Relaxed structures from a DFT study of CH2CH adsorbed on Al/Rh-terminated RhAl(110)

They can include metastable forms and reference structures, such as a clean host or a free molecule. Learned potentials proposed many of the starting structures, and made any amorphous part.

A slab (Al32C2H3Rh32), relaxed in rev-vdW-DF2 with the first 32 atoms held:
69
Lattice="10.3569 0 0 -3.4523 9.7646 0 0 0 22.5" pbc="T T F"
Rh 0.863 1.221 6
Al 3.452 1.221 6
Rh 6.042 1.221 6
Al 8.631 1.221 6
Al 0 3.662 6
Rh 2.589 3.662 6
Al 5.178 3.662 6
Rh 7.768 3.662 6
Rh -0.863 6.103 6
Al 1.726 6.103 6
Rh 4.315 6.103 6
Al 6.905 6.103 6
Al -1.726 8.544 6
Rh 0.863 8.544 6
Al 3.452 8.544 6
Rh 6.042 8.544 6
Al 0 0 8.114
Rh 2.589 0 8.114
Al 5.178 0 8.114
Rh 7.768 0 8.114
Rh -0.863 2.441 8.114
Al 1.726 2.441 8.114
Rh 4.315 2.441 8.114
Al 6.905 2.441 8.114
Al -1.726 4.882 8.114
Rh 0.863 4.882 8.114
Al 3.452 4.882 8.114
Rh 6.042 4.882 8.114
Rh -2.589 7.324 8.114
Al 0 7.324 8.114
Rh 2.589 7.324 8.114
Al 5.179 7.324 8.114
Rh 0.868 1.201 10.187
Rh 6.018 1.235 10.201
Al 8.629 1.222 10.238
Al -0.009 3.67 10.24
Rh 2.612 3.655 10.202
Rh 7.757 3.668 10.186
Rh -0.87 6.115 10.185
Al 1.727 6.107 10.238
Rh 4.327 6.093 10.186
Al -1.729 8.539 10.247
Al 3.465 8.536 10.24
Rh 6.049 8.54 10.185
Rh 0.852 8.552 10.192
Al 3.443 1.22 10.26
Al 5.181 3.66 10.275
Al 6.906 6.106 10.26
Rh 7.793 0.007 12.24
Rh 9.468 2.452 12.244
Rh 0.859 4.911 12.239
Rh 2.593 7.309 12.24
Rh 6.033 4.878 12.272
Rh -2.571 7.355 12.264
Rh 2.595 0.095 12.361
Rh 4.284 2.38 12.401
Al 6.898 2.434 12.431
Al 1.637 2.499 12.352
Al -1.718 4.898 12.422
Al 3.441 4.875 12.447
Al 5.177 7.335 12.421
Al 1.809 9.706 12.37
Al 0.016 0.027 12.477
Al 0.012 7.362 12.456
C 3.807 0.799 13.917
H 4.631 0.212 14.396
C 3.665 2.07 14.538
H 2.67 2.493 14.716
H 4.408 2.401 15.273

A slab (Al32C2H3Rh32), relaxed in rev-vdW-DF2 with the first 32 atoms held:
69
Lattice="10.3569 0 0 -3.4523 9.7646 0 0 0 22.5" pbc="T T F"
Rh 0.863 1.221 6
Al 3.452 1.221 6
Rh 6.042 1.221 6
Al 8.631 1.221 6
Al 0 3.662 6
Rh 2.589 3.662 6
Al 5.178 3.662 6
Rh 7.768 3.662 6
Rh -0.863 6.103 6
Al 1.726 6.103 6
Rh 4.315 6.103 6
Al 6.905 6.103 6
Al -1.726 8.544 6
Rh 0.863 8.544 6
Al 3.452 8.544 6
Rh 6.042 8.544 6
Al 0 0 8.114
Rh 2.589 0 8.114
Al 5.178 0 8.114
Rh 7.768 0 8.114
Rh -0.863 2.441 8.114
Al 1.726 2.441 8.114
Rh 4.315 2.441 8.114
Al 6.905 2.441 8.114
Al -1.726 4.882 8.114
Rh 0.863 4.882 8.114
Al 3.452 4.882 8.114
Rh 6.042 4.882 8.114
Rh -2.589 7.324 8.114
Al 0 7.324 8.114
Rh 2.589 7.324 8.114
Al 5.179 7.324 8.114
Rh 0.866 1.216 10.183
Al 3.447 1.216 10.248
Rh 6.042 1.23 10.201
Al 8.63 1.217 10.245
Al -0.004 3.66 10.235
Rh 2.581 3.668 10.182
Rh 7.752 3.665 10.198
Rh -0.866 6.109 10.181
Al 1.727 6.112 10.241
Rh 4.344 6.094 10.196
Al -1.728 8.545 10.249
Rh 0.858 8.548 10.185
Al 3.451 8.544 10.243
Rh 6.044 8.54 10.188
Al 5.173 3.656 10.256
Al 6.904 6.104 10.262
Rh 4.273 2.437 12.241
Rh -0.867 2.45 12.232
Rh 0.848 4.89 12.244
Rh 2.584 7.336 12.244
Rh 4.306 9.761 12.248
Rh 7.765 7.326 12.261
Rh -0.875 9.762 12.261
Al 5.169 0.002 12.441
Al 10.346 0.007 12.426
Al 1.707 2.439 12.437
Rh 5.973 4.838 12.352
Al 3.403 4.914 12.385
Al 8.621 4.898 12.359
Al 0.006 7.334 12.444
Al 6.919 2.417 12.529
Al 5.17 7.311 12.458
C 6.178 3.828 14.187
H 8.267 3.422 14.634
H 5.202 3.681 14.671
C 7.211 3.334 14.927
H 7.037 2.841 15.891

A slab (Al32C2H3Rh32), relaxed in rev-vdW-DF2 with the first 32 atoms held:
69
Lattice="10.3569 0 0 -3.4523 9.7646 0 0 0 22.5" pbc="T T F"
Rh 0.863 1.221 6
Al 3.452 1.221 6
Rh 6.042 1.221 6
Al 8.631 1.221 6
Al 0 3.662 6
Rh 2.589 3.662 6
Al 5.178 3.662 6
Rh 7.768 3.662 6
Rh -0.863 6.103 6
Al 1.726 6.103 6
Rh 4.315 6.103 6
Al 6.905 6.103 6
Al -1.726 8.544 6
Rh 0.863 8.544 6
Al 3.452 8.544 6
Rh 6.042 8.544 6
Al 0 0 8.114
Rh 2.589 0 8.114
Al 5.178 0 8.114
Rh 7.768 0 8.114
Rh -0.863 2.441 8.114
Al 1.726 2.441 8.114
Rh 4.315 2.441 8.114
Al 6.905 2.441 8.114
Al -1.726 4.882 8.114
Rh 0.863 4.882 8.114
Al 3.452 4.882 8.114
Rh 6.042 4.882 8.114
Rh -2.589 7.324 8.114
Al 0 7.324 8.114
Rh 2.589 7.324 8.114
Al 5.179 7.324 8.114
Rh 0.873 1.217 10.179
Rh 6.028 1.221 10.188
Al 8.638 1.212 10.238
Al 0.008 3.662 10.226
Rh 2.618 3.665 10.22
Rh 7.773 3.664 10.188
Rh -0.871 6.109 10.18
Al 1.721 6.107 10.244
Rh 4.319 6.079 10.231
Al -1.725 8.542 10.248
Rh 0.854 8.55 10.181
Al 3.455 8.54 10.227
Rh 6.051 8.535 10.178
Al 3.457 1.222 10.263
Al 5.179 3.661 10.257
Al 6.905 6.097 10.257
Rh -0.833 2.429 12.241
Rh 0.834 4.874 12.23
Rh 2.584 7.362 12.233
Rh 4.338 9.739 12.237
Rh 6.125 4.787 12.296
Rh 7.767 7.32 12.259
Rh -0.863 9.76 12.257
Al 1.744 2.449 12.366
Rh 4.436 2.381 12.357
Al 6.994 2.366 12.395
Al -1.706 4.874 12.436
Al 0.007 7.317 12.424
Al 5.18 7.316 12.387
Al -3.446 9.758 12.431
Al 1.747 9.751 12.454
Al 3.315 4.993 12.588
C 4.465 4.061 13.887
H 5.499 4.44 14.187
C 4.157 2.861 14.558
H 3.12 2.626 14.817
H 4.896 2.362 15.193

A slab (Al32C2H3Rh32), relaxed in rev-vdW-DF2 with the first 32 atoms held:
69
Lattice="10.3569 0 0 -3.4523 9.7646 0 0 0 22.5" pbc="T T F"
Rh 0.863 1.221 6
Al 3.452 1.221 6
Rh 6.042 1.221 6
Al 8.631 1.221 6
Al 0 3.662 6
Rh 2.589 3.662 6
Al 5.178 3.662 6
Rh 7.768 3.662 6
Rh -0.863 6.103 6
Al 1.726 6.103 6
Rh 4.315 6.103 6
Al 6.905 6.103 6
Al -1.726 8.544 6
Rh 0.863 8.544 6
Al 3.452 8.544 6
Rh 6.042 8.544 6
Al 0 0 8.114
Rh 2.589 0 8.114
Al 5.178 0 8.114
Rh 7.768 0 8.114
Rh -0.863 2.441 8.114
Al 1.726 2.441 8.114
Rh 4.315 2.441 8.114
Al 6.905 2.441 8.114
Al -1.726 4.882 8.114
Rh 0.863 4.882 8.114
Al 3.452 4.882 8.114
Rh 6.042 4.882 8.114
Rh -2.589 7.324 8.114
Al 0 7.324 8.114
Rh 2.589 7.324 8.114
Al 5.179 7.324 8.114
Rh 0.852 1.215 10.201
Al 3.45 1.22 10.245
Rh 6.057 1.2 10.195
Al 0.006 3.67 10.242
Rh 2.587 3.665 10.182
Al 5.176 3.657 10.244
Rh 7.763 3.665 10.188
Rh -0.856 6.101 10.182
Al 1.727 6.106 10.246
Rh 4.312 6.102 10.18
Al 6.909 6.107 10.237
Al -1.727 8.543 10.247
Rh 0.863 8.545 10.19
Rh 6.031 8.557 10.194
Al 8.632 1.225 10.256
Al 3.449 8.545 10.262
Rh 4.304 2.443 12.245
Rh -0.866 2.485 12.236
Rh 6.038 4.889 12.248
Rh 7.757 7.329 12.237
Rh 2.575 0.007 12.253
Rh 7.76 0.075 12.343
Rh 0.867 4.895 12.257
Rh 2.591 7.321 12.256
Al 1.73 2.449 12.418
Al 6.869 2.462 12.419
Al -1.726 4.912 12.435
Al 3.451 4.879 12.44
Al -0.01 7.33 12.434
Al 5.179 7.317 12.361
Al 5.173 0.008 12.453
Al 6.9 9.741 12.541
C 5.236 9.641 14.217
H 9.399 1.88 14.622
H 5.198 8.663 14.723
C 9.326 0.832 14.948
H 9.76 0.614 15.931

A slab (Al32C2H3Rh32), relaxed in rev-vdW-DF2 with the first 32 atoms held:
69
Lattice="10.3569 0 0 -3.4523 9.7646 0 0 0 22.5" pbc="T T F"
Rh 0.863 1.221 6
Al 3.452 1.221 6
Rh 6.042 1.221 6
Al 8.631 1.221 6
Al 0 3.662 6
Rh 2.589 3.662 6
Al 5.178 3.662 6
Rh 7.768 3.662 6
Rh -0.863 6.103 6
Al 1.726 6.103 6
Rh 4.315 6.103 6
Al 6.905 6.103 6
Al -1.726 8.544 6
Rh 0.863 8.544 6
Al 3.452 8.544 6
Rh 6.042 8.544 6
Al 0 0 8.114
Rh 2.589 0 8.114
Al 5.178 0 8.114
Rh 7.768 0 8.114
Rh -0.863 2.441 8.114
Al 1.726 2.441 8.114
Rh 4.315 2.441 8.114
Al 6.905 2.441 8.114
Al -1.726 4.882 8.114
Rh 0.863 4.882 8.114
Al 3.452 4.882 8.114
Rh 6.042 4.882 8.114
Rh -2.589 7.324 8.114
Al 0 7.324 8.114
Rh 2.589 7.324 8.114
Al 5.179 7.324 8.114
Rh 0.856 1.224 10.184
Al 3.443 1.222 10.24
Rh 6.031 1.227 10.178
Al 8.637 1.229 10.238
Al -0.001 3.66 10.244
Rh 2.583 3.663 10.18
Al 5.18 3.666 10.228
Rh 7.781 3.657 10.172
Rh -0.859 6.104 10.186
Rh 4.294 6.128 10.23
Al 6.902 6.106 10.244
Al -1.731 8.55 10.238
Rh 0.878 8.528 10.196
Rh 6.029 8.53 10.215
Al 1.718 6.103 10.253
Al 3.458 8.546 10.263
Rh 2.574 0.008 12.239
Rh 7.761 0.061 12.216
Rh 4.304 2.458 12.243
Rh 6.068 4.853 12.214
Rh -2.574 7.328 12.245
Rh -0.858 2.452 12.26
Rh 0.862 4.875 12.25
Rh 2.539 7.411 12.347
Al 5.128 0.049 12.392
Al 10.353 0.006 12.441
Al 6.905 2.453 12.44
Al -1.723 4.882 12.429
Al 3.455 4.893 12.359
Al -0.014 7.34 12.433
Al 1.721 2.433 12.451
Al 5.263 7.312 12.639
C 3.888 6.973 14.065
H 3.806 5.954 14.492
C 2.909 7.875 14.531
H 3.148 8.94 14.612
H 2.109 7.538 15.2
